Relaxed crystal structures

Li4CuAlSe4 (P21/m), relaxed in r2SCAN+rVV10:
{"group": "P2_1/m", "cell": {"a": 7.055, "b": 7.982, "c": 6.526, "beta": 88.53}, "sites": [["Al", "2e", 0.3366, 0.25, 0.6252], ["Cu", "2e", 0.6611, 0.25, 0.3796], ["Li", "4f", 0.8372, 0.0133, 0.637], ["Li", "2e", 0.0095, 0.25, 0.0166], ["Li", "2b", 0.5, 0, 0], ["Se", "2e", 0.3307, 0.25, 0.2577], ["Se", "2e", 0.6455, 0.25, 0.7646], ["Se", "4f", 0.1751, 0.006, 0.756]]}

Li4CuAlSe4 (P21), relaxed in r2SCAN+rVV10:
{"group": "P2_1", "cell": {"a": 6.957, "b": 8.124, "c": 6.541, "beta": 90.67}, "sites": [["Al", "2a", 0.3265, 0.255, 0.6245], ["Li", "2a", 0.6733, 0.2513, 0.3564], ["Cu", "2a", 0.8281, 0.0078, 0.6119], ["Li", "2a", 0.8379, 0.4905, 0.6411], ["Li", "2a", 0.0148, 0.2477, -0.0005], ["Li", "2a", 0.5125, -0.0044, -0.0217], ["Se", "2a", 0.3231, 0.2533, 0.2573], ["Se", "2a", 0.6496, 0.2451, 0.7518], ["Se", "2a", 0.1611, 0.0173, 0.751], ["Se", "2a", 0.1744, 0.4911, 0.7707]]}

Li4CuAlSe4 (P-1), relaxed in r2SCAN+rVV10:
{"group": "P-1", "cell": {"a": 6.97, "b": 8.098, "c": 6.548, "alpha": 90.9, "beta": 90.22, "gamma": 89.78}, "sites": [["Al", "2i", 0.3283, 0.242, 0.6257], ["Li", "2i", 0.6722, 0.246, 0.3552], ["Cu", "2i", 0.8407, 0.0023, 0.6082], ["Li", "2i", 0.8329, 0.4869, 0.6385], ["Li", "2i", 0.0151, 0.2523, 0.004], ["Li", "1d", 0.5, 0, 0], ["Li", "1e", 0.5, 0.5, 0], ["Se", "2i", 0.3232, 0.246, 0.2587], ["Se", "2i", 0.6506, 0.2383, 0.7506], ["Se", "2i", 0.1619, 0.012, 0.7706], ["Se", "2i", 0.1755, 0.4858, 0.7596]]}

Li4CuAlSe4 (Pmmn), relaxed in r2SCAN+rVV10:
{"group": "Pmmn", "origin": 2, "cell": {"a": 8.124, "b": 8.01, "c": 6.128}, "sites": [["Al", "2a", 0.25, 0.25, 0.2797], ["Cu", "2b", 0.25, 0.75, 0.2569], ["Li", "8g", 0.5348, 0.5158, 0.2487], ["Se", "4e", 0.25, 0.005, 0.0524], ["Se", "4f", -0.0035, 0.25, 0.4771]]}
